Relaxed structures: amorphous Al80Si12Y8 oxynitride with 39% N

A learned potential made each cell by melting and quenching, and DFT then relaxed it at 0 K.

A cell of the glass, with its volume free (Al34N22O34Si5Y4), relaxed in r2SCAN+rVV10:
99
Lattice="10.4585 0 0 0 10.4585 0 0 0 10.4585" pbc="T T T"
O 0.352 0.403 0.007
Al 2.002 1.154 0.136
Al 5.075 5 0.144
N 3.304 4.726 0.205
N 2.788 7.769 0.225
Al 7.755 3.548 0.482
Al 6.357 7.938 0.548
O 3.311 10.374 0.516
N 8.627 5.183 0.799
Y 0.738 8.809 0.891
O 8.477 1.934 1.02
O 5.276 6.603 1.025
O 6.123 3.96 1.225
Al 10.315 5.419 1.493
Al 2.62 3.791 1.599
N 2.437 1.934 1.741
Al 3.795 7.426 1.717
O 10.389 7.107 1.981
Al 3.937 0.604 2.111
O 7.108 8.143 2.102
O 1.134 4.521 2.3
O 9.447 10.214 2.368
Si 8.944 1.309 2.454
O 5.285 1.569 2.617
N 4.564 9.092 2.593
O 10.296 2.195 2.742
Al 5.478 3.264 2.794
Y 7.608 5.939 2.872
O 3.817 4.096 3.001
O 1.398 9.064 3.117
O 2.982 7.031 3.21
Al 1.54 1.46 3.344
Si 6.022 8.516 3.315
O 7.748 1.538 3.489
Al 0.093 3.675 3.721
N 9.459 5.126 3.699
O 3.095 0.452 3.828
Al 10.348 9.677 3.767
Al 3.038 9.02 3.854
O 6.568 4.116 3.976
Y 0.708 6.745 4.042
N 5.678 7.093 4.173
O 1.701 2.953 4.3
O 7.034 9.326 4.34
Si 3.047 3.865 4.523
O 0.428 0.637 4.589
Al 6.883 0.618 4.738
O 9.673 8.426 4.723
Al 3.846 6.577 4.786
N 2.416 5.314 5.123
O 9.654 3.123 5.234
Al 8.291 4.291 5.19
N 4.2 2.934 5.292
Al 3.882 1.175 5.388
Al 5.667 3.9 5.637
N 3.232 8.257 5.564
N 7.893 6.152 5.67
Si 6.294 6.686 5.748
Al 8.384 9.146 5.696
Al 9.841 1.46 5.802
N 8.298 0.492 5.928
N 5.411 0.323 5.951
N 5.016 5.553 6.052
O 2.498 0.722 6.318
N 7.157 3.484 6.566
O 0.531 6.757 6.551
Al 4.617 9.179 6.582
Al 1.782 5.467 6.831
Al 9.176 6.697 6.922
N 5.764 7.744 7.126
Al 2.215 8.087 7.224
O 10.374 1.525 7.433
N 8.537 8.409 7.379
Y 7.153 1.401 7.645
O 1.068 4.16 7.729
Al 4.689 6.164 7.744
Si 2.325 0.166 7.805
O 0.997 9.436 7.768
N 2.846 6.434 8.036
N 3.468 9.362 8.061
Al 1.096 2.468 8.229
Al 7.409 4.349 8.198
N 8.929 5.502 8.335
Al 6.959 8.296 8.409
Al 9.74 9.366 8.483
N 2.417 1.459 8.858
O 5.75 5.207 8.905
O 8.563 0.159 9.015
Al 10.305 4.513 9.026
N 7.768 2.898 9.256
O 0.084 2.904 9.696
O 9.963 8.079 9.717
O 7.458 7.369 9.817
O 5.638 8.981 9.768
Al 3.822 9.106 9.837
Al 9.332 1.54 9.877
Al 2.39 6.114 9.885
Al 9.003 6.549 9.913
O 0.614 5.655 10.179

A cell of the glass, with its volume free (Al35N22O34Si5Y3), relaxed in r2SCAN+rVV10:
99
Lattice="10.3353 0 0 0 10.3353 0 0 0 10.3353" pbc="T T T"
O 9.734 5.195 0.01
N 1.481 2.936 0.124
Al 7.908 0.79 0.233
O 9.352 8.231 0.185
O 6.689 4.656 0.306
Y 2.322 5.103 0.269
N 1.799 9.855 0.545
Al 10.088 3.475 0.558
Al 10.286 9.728 0.624
Si 7.009 3.234 0.929
Al 9.776 6.674 0.935
Al 2.142 1.467 1.056
O 3.969 1.854 1.068
N 6.569 7.831 1.146
O 8.571 2.914 1.285
N 3.867 7.864 1.473
Al 4.897 6.298 1.643
N 1.09 6.878 1.627
Al 5.287 9.095 1.623
O 7.549 0.202 1.83
O 3.948 4.75 1.784
Al 2.159 8.365 1.777
O 8.483 6.223 2.103
Al 4.506 3.151 2.233
N 6.327 2.973 2.439
N 0.386 4.138 2.428
O 9.969 9.874 2.358
Si 7.252 7.217 2.576
N 1.563 1.544 2.826
Al 6.485 1.161 2.891
O 5.163 10.299 2.878
Al 0.805 5.825 3.115
N 5.936 6.345 3.238
Al 8.498 9.815 3.431
Y 8.43 4.278 3.45
O 2.091 9.021 3.527
Si 0.806 2.912 3.553
O 7.723 8.311 3.625
Al 0.709 0.019 3.727
O 4.321 2.541 3.898
O 2.308 6.24 4.026
Y 3.43 0.606 4.107
O 7.501 0.79 4.269
O 9.86 5.983 4.338
N 9.762 2.701 4.621
O 1.684 3.755 4.838
Al 2.365 7.803 4.848
O 9.721 9.738 4.776
Si 5.482 6.404 4.886
Al 5.383 3.322 5.1
Al 2.89 5.009 5.121
O 1.464 0.691 5.163
N 4.681 4.97 5.242
N 7.19 3.359 5.427
O 4.262 7.687 5.364
Al 8.314 1.833 5.461
N 6.84 6.454 5.932
Al 9.896 6.665 5.949
Al 0.281 3.542 6.087
N 1.113 7.706 6.202
N 3.694 0.044 6.263
O 4.376 2.849 6.549
Al 9.96 9.507 6.548
Al 7.432 4.752 6.607
O 8.847 8.03 6.732
Al 1.86 0.838 6.801
N 9.418 5.001 6.847
O 2.863 5.536 6.825
Al 4.401 8.811 6.83
N 8.671 0.809 7.027
O 6.281 8.95 7.03
Si 7.284 7.569 7.102
Al 4.355 1.316 7.329
N 1.11 2.503 7.374
Al 4.288 4.469 7.35
Al 2.041 6.927 7.618
Al 7.159 0.096 7.773
O 6.031 4.662 7.848
N 0.766 10.162 7.916
O 5.791 1.063 8.197
Al 9.975 1.495 8.339
N 3.279 8.263 8.353
Al 9.983 4.861 8.61
N 7.263 7.009 8.698
N 3.225 1.136 8.809
Al 2.267 2.74 8.813
O 1.141 5.933 8.762
O 3.474 4.027 8.876
O 9.488 3.156 9.049
Al 2.23 9.829 9.016
Al 6.214 5.644 9.298
O 7.504 9.836 9.399
Al 4.844 1.119 9.889
Al 4.22 8.023 9.937
O 4.703 6.289 9.991
Al 7.628 8.2 10.022
O 9.599 0.798 10.11
O 6.542 1.937 10.329
O 4.933 9.708 10.297

A cell of the glass, with its volume free (Al34N21O34Si5Y3), relaxed in r2SCAN+rVV10:
97
Lattice="10.3328 0 0 0 10.3328 0 0 0 10.3328" pbc="T T T"
N 0.994 7.644 0.18
Al 3.179 1.119 0.335
Al 9.87 6.546 0.309
O 10.238 2.154 0.51
O 6.531 8.405 0.507
N 6.151 5.322 0.666
O 1.909 10.202 0.794
O 2.263 3.947 0.851
Al 2.565 7.057 0.884
Al 5.1 9.291 0.969
O 3.973 7.941 1.638
O 5.741 2.9 1.701
O 8.779 9.307 1.654
Al 7.512 0.356 1.766
O 3.323 1.389 2.1
Si 6.285 4.412 2.075
O 9.482 6.605 2.11
Al 9.977 2.285 2.245
Si 1.898 4.493 2.302
O 2.182 6.088 2.294
N 5.74 0.029 2.426
Al 2.09 0.108 2.657
O 8.501 1.45 2.724
Al 4.976 1.744 2.727
Al 9.755 8.28 2.741
N 0.377 3.888 2.863
O 1.168 8.827 2.9
Al 4.641 6.827 2.978
N 7.71 4.317 3.065
Al 9.352 5.098 3.137
N 5.274 5.192 3.239
O 0.802 1.332 3.316
O 2.799 3.795 3.501
O 5.813 7.984 3.635
Si 5.28 9.533 3.919
Al 2.313 8.015 4.016
N 3.373 9.683 4.096
Al 1.383 2.968 4.342
Al 4.356 4.074 4.32
O 3.59 6.859 4.385
N 5.321 2.474 4.477
N 9.152 8.536 4.451
Al 7.109 3.383 4.586
Y 9.173 0.489 4.715
Y 7.271 6.494 4.711
O 9.322 5.684 4.798
N 6.17 10.162 5.186
N 1.281 7.126 5.274
O 2.309 1.96 5.432
O 8.333 2.455 5.446
Al 2.481 0.234 5.61
Si 0.115 8.323 5.552
O 1.018 4.045 5.685
O 6.638 4.559 5.912
N 0.771 9.919 5.935
Al 5.264 1.218 5.96
O 3.937 4.585 5.973
Al 2.995 6.257 5.969
Al 0.283 5.576 6.062
Al 7.043 9.405 6.601
N 7.18 7.537 6.655
O 3.75 0.55 6.835
N 8.465 0.2 6.998
Al 7.911 1.954 7.087
Al 5.512 3.881 7.083
O 3.937 7.261 7.125
O 9.887 8.04 7.134
Y 2.504 3.273 7.311
N 6.086 2.053 7.442
O 9.328 5.455 7.431
O 1.862 5.822 7.38
Al 10.065 9.811 7.53
Al 5.602 7.623 7.595
Al 8.561 7.027 7.761
N 5.751 9.42 7.983
Al 3.94 9.855 8.316
O 0.758 3.507 8.446
Al 2.585 7.115 8.405
O 8.689 2.659 8.535
O 4.465 4.096 8.466
Al 9.551 4.232 8.655
N 2.393 8.945 8.671
O 5.882 6.424 8.8
Al 6.123 0.651 9.016
O 2.467 2.031 9.402
N 10.094 9.998 9.358
N 8.522 7.324 9.599
Al 9.175 1.304 9.673
Al 4.831 5.27 9.691
O 3.358 6.296 9.83
Si 1.231 9.224 9.908
N 4.571 0.207 10.002
Al 1.233 3.121 10.071
N 7.577 0.552 10.212
Al 6.865 6.788 10.243
Al 8.323 9.094 10.23
O 9.869 4.854 10.25

A cell of the glass, with its volume free (Al34N22O34Si5Y4), relaxed in r2SCAN+rVV10:
99
Lattice="10.5186 0 0 0 10.5186 0 0 0 10.5186" pbc="T T T"
Al 5.998 2.319 0.01
O 5.433 4.005 0.159
N 7.834 2.43 0.347
Al 10.28 9.345 0.383
N 0.091 6.197 0.691
Al 8.31 4.376 0.772
Al 1.708 5.337 0.779
Al 7.637 7.777 0.854
N 6.713 9.566 0.932
O 9.531 0.204 1.003
Al 7.928 0.637 1.241
O 4.956 1.754 1.268
N 7.158 5.946 1.312
O 2.3 0.657 1.416
O 2.76 6.732 1.355
O 0.747 8.668 1.736
Al 5.734 4.843 1.764
Y 2.989 2.698 1.918
Si 10.518 7.245 2.04
O 1.465 4.2 2.164
O 8.892 7.616 2.243
N 9.087 4.332 2.483
O 4.765 7.988 2.456
Al 5.92 9.236 2.603
O 6.461 3.498 2.706
N 4.304 4.983 2.85
Y 2.913 9.536 2.77
N 7.509 1.199 2.944
Al 5.603 1.78 2.876
Al 8.197 6.032 2.887
Al 3.708 6.645 2.883
O 4.937 0.002 3.222
Al 8.061 2.982 3.195
Al 0.222 4.573 3.294
N 0.4 6.444 3.461
N 4.186 2.324 3.931
O 7.268 9.166 3.88
Si 7.519 0.234 4.312
N 2.906 7.474 4.343
Al 4.477 4.028 4.394
N 7.636 6.286 4.545
Si 1.263 7.201 4.706
O 0.572 3.747 4.826
O 2.92 10.388 4.833
O 8.287 3.189 4.907
Al 4.402 0.866 5.02
O 0.607 8.759 5.047
O 6.285 0.701 5.246
O 8.83 0.369 5.258
Al 7.182 7.877 5.273
Al 7.542 4.724 5.412
O 5.838 4.279 5.595
O 5.551 8.265 5.742
O 3.37 4.493 5.753
Al 3.921 7.729 5.93
Al 1.639 4.517 6.031
Al 9.768 9.584 6.005
Al 1.841 9.822 6.044
N 1.01 6.29 6.127
Y 9.868 2.499 6.325
N 8.581 8.25 6.599
O 8.757 5.058 6.743
Al 9.656 6.6 6.711
N 0.494 0.235 6.788
O 4.436 1.122 6.78
Al 4.798 4.785 6.922
O 2.59 8.505 6.959
O 4.28 6.49 7.198
Y 6.807 0.809 7.374
O 1.188 3.525 7.41
Al 1.597 7.156 7.797
N 7.972 2.716 7.882
O 6.405 5.464 7.969
O 4.383 3.605 8.233
Al 7.879 4.506 8.194
Al 4.179 1.773 8.323
N 10.4 6.849 8.315
Al 5.564 6.992 8.417
Al 0.082 0.305 8.531
Al 8.193 8.814 8.513
N 8.731 0.082 8.595
N 6.311 8.658 8.807
Al 1.555 2.963 9.046
O 2.643 1.456 9.125
O 0.014 2.015 9.201
N 5.571 0.933 9.325
Al 8.733 1.864 9.332
O 2.315 6.887 9.308
Al 4.107 4.65 9.707
O 8.768 5.104 9.664
O 0.99 9.86 9.712
Si 9.776 6.565 9.793
O 4.726 6.37 9.879
Si 5.564 9.75 9.992
N 8.945 8.069 10.113
N 2.462 4.048 10.234
Al 2.558 0.056 10.293
Al 3.449 7.523 10.411
N 3.921 9.316 10.386

A cell of the glass, with its volume free (Al36N23O36Si6Y3), relaxed in r2SCAN+rVV10:
104
Lattice="10.6407 0 0 0 10.6407 0 0 0 10.6407" pbc="T T T"
O 6.502 7.037 0.018
O 5.684 9.691 0.032
Al 0.24 0.557 0.089
Al 5.636 2.902 0.056
Al 7.146 8.765 0.115
O 10.121 6.602 0.32
Al 0.641 7.988 0.345
Al 10.157 4.833 0.373
Al 4.041 9.23 0.534
O 9.913 2 0.599
Si 8.342 2.513 0.929
O 8.588 4.207 0.876
O 4.006 7.53 1.04
Al 5.045 6.007 1.097
Si 3.745 1.552 1.351
Al 2.401 4.222 1.408
O 0.614 4.185 1.544
Y 8.04 6.454 1.659
N 7.946 8.71 1.665
O 0.733 0.406 1.767
N 2.433 2.456 1.785
N 5.114 2.54 1.818
Al 0.655 2.306 1.941
N 3.591 10.479 1.854
N 1.402 8.124 2.09
N 3.607 5.265 2.227
N 7.975 1.849 2.443
Al 3.077 7.038 2.643
Al 1.876 9.973 2.562
N 6.163 5.665 2.716
Al 6.261 1.607 2.865
Al 4.935 4.156 2.977
Si 7.557 9.504 3.056
O 9.604 6.218 3.222
O 6.071 10.448 3.225
O 10.539 2.324 3.485
Al 0.465 7.203 3.507
O 4.428 7.974 3.568
Al 9.094 1.307 3.806
Al 4.359 9.745 3.861
Al 5.915 7.003 3.989
N 8.813 10.19 3.959
O 7.348 8.127 4.09
O 5.592 2.845 4.154
O 2.023 6.593 4.152
Al 9.062 5.07 4.448
N 2.424 10.035 4.369
O 8.031 3.705 4.525
Al 8.904 8.751 5.022
Al 0.228 2.94 5.087
O 10.61 4.649 5.144
N 10.615 7.957 5.179
Si 6.712 3.115 5.308
O 9.697 1.678 5.613
N 3.686 4.674 5.568
Al 1.627 8.842 5.65
O 5.077 9.693 5.624
O 1.703 2.319 5.711
Al 2.348 0.612 5.788
Al 2.507 6.078 5.844
N 5.759 6.73 5.787
N 7.089 1.575 5.945
O 8.605 5.945 5.984
Al 10.327 6.452 6.325
Al 3.206 3.091 6.35
Al 5.572 0.603 6.459
N 3.913 1.383 6.481
N 6.259 4.13 6.54
Si 5.018 5.286 6.477
Al 4.712 8.113 6.508
N 2.893 7.794 6.561
O 8.247 8.722 6.635
Si 8.568 1.859 6.781
Al 7.154 7.398 7.026
O 1.196 5.741 7.06
Al 7.843 4.744 7.198
N 1.487 10.052 7.151
O 8.827 3.347 7.376
O 8.783 0.828 8.009
N 4.449 5.709 8.007
O 10.013 7.18 7.951
O 2.775 3.316 8.14
N 5.774 8.087 8.066
Y 9.783 9.398 8.122
O 5.9 0.37 8.229
O 7.426 6.052 8.246
Al 2.389 8.578 8.232
Y 3.039 0.919 8.607
Al 0.592 6.178 8.709
Al 5.264 9.511 8.953
Al 5.862 6.303 9.098
Al 7.423 0.675 9.198
Al 3.826 4.55 9.182
Al 1.4 3.353 9.313
O 0.086 4.551 9.33
N 3.467 9.507 9.381
O 1.572 7.448 9.456
O 8.018 9.661 9.529
O 1.164 1.626 9.598
O 0.123 9.541 10.195
O 4.165 1.759 10.324
N 7.249 2.081 10.332
O 2.438 4.455 10.278
N 5.288 4.705 10.331

A cell of the glass, with its volume free (Al34N22O34Si5Y4), relaxed in r2SCAN+rVV10:
99
Lattice="10.382 0 0 0 10.382 0 0 0 10.382" pbc="T T T"
N 7.931 2.359 0.09
N 2.98 3.863 0.147
N 5.998 5.042 0.377
N 3.275 0.974 0.642
O 3.356 6.679 0.635
Al 7.524 0.516 0.663
Al 1.602 6.533 0.798
Al 7.981 7.911 0.754
N 8.975 9.558 0.95
O 9.225 6.743 1.244
O 5.908 10.276 1.185
O 5.654 2.67 1.377
Y 4.771 8.306 1.637
Al 4.833 1.176 1.669
Y 9.45 4.542 1.723
O 1.267 5.102 1.783
Al 2.635 3.945 2.037
O 1.05 7.705 2.079
O 6.851 7.764 2.098
Al 2.402 0.829 2.446
Al 5.913 4.189 2.387
O 7.943 0.859 2.559
O 1.676 2.58 2.588
O 7.45 5.101 2.742
Al 9.38 10.145 2.676
Al 9.768 7.393 2.82
N 3.009 9.422 2.889
N 4.164 4.227 3.152
Si 2.265 7.993 3.184
N 4.037 1.292 3.261
O 3.381 6.862 3.268
N 0.602 0.413 3.44
N 9.208 3.008 3.521
Si 7.856 1.943 3.782
Al 0.468 2.255 3.842
O 9.844 5.954 3.8
Al 7.125 8.101 3.821
N 8.897 8.76 3.841
N 6.568 3.041 4.012
Al 8.03 4.326 4.194
N 5.483 8.68 4.324
Al 4.333 10.136 4.294
Al 4.725 2.568 4.357
Al 3.651 5.514 4.362
O 1.348 7.963 4.575
Al 1.405 9.837 4.877
O 8.107 0.96 5.13
Al 0.614 6.275 5.082
N 2.045 5.181 5.26
O 5.293 0.956 5.366
O 7.316 7.074 5.442
O 1.047 2.576 5.523
Al 8.933 9.753 5.486
O 2.967 10.298 5.612
O 4.811 5.912 5.651
O 8.628 4.56 5.803
Al 5.557 7.533 5.765
N 3.702 2.91 6.037
Si 2.163 3.724 6.121
N 0.226 9.859 6.3
Al 6.665 0.86 6.504
Al 8.355 6.159 6.575
N 10.178 6.703 6.739
Al 3.919 1.036 6.76
O 7.752 9.621 6.839
O 6.797 2.595 6.926
Al 8.09 3.67 7.236
Y 5.185 4.233 7.196
Al 0.497 8.353 7.329
Y 0.767 1.417 7.43
O 5.164 8.17 7.357
O 5.338 0.434 7.683
Al 1.211 5.917 7.746
O 2.13 7.525 7.693
N 1.669 4.091 7.759
N 7.351 5.232 7.905
O 9.346 2.737 7.997
N 2.78 1.029 8.427
Al 3.805 7.627 8.377
Al 8.097 9.032 8.498
O 4.559 5.986 8.709
O 9.82 8.768 8.71
Al 5.659 9.475 8.767
O 5.066 2.938 9.052
Al 6.525 6.099 9.285
O 7.247 10.352 9.291
O 10.236 1.021 9.517
N 7.099 7.813 9.489
Si 9.337 2.391 9.614
Al 1.443 4.196 9.604
O 1.059 5.959 9.571
N 4.116 8.982 9.623
Al 3.537 2.293 9.691
Si 2.938 10.208 9.771
Al 10.305 9.746 10.119
O 1.586 9.378 10.176
Al 6.337 3.26 10.255
O 10.343 3.51 10.267
Al 4.199 5.264 10.344
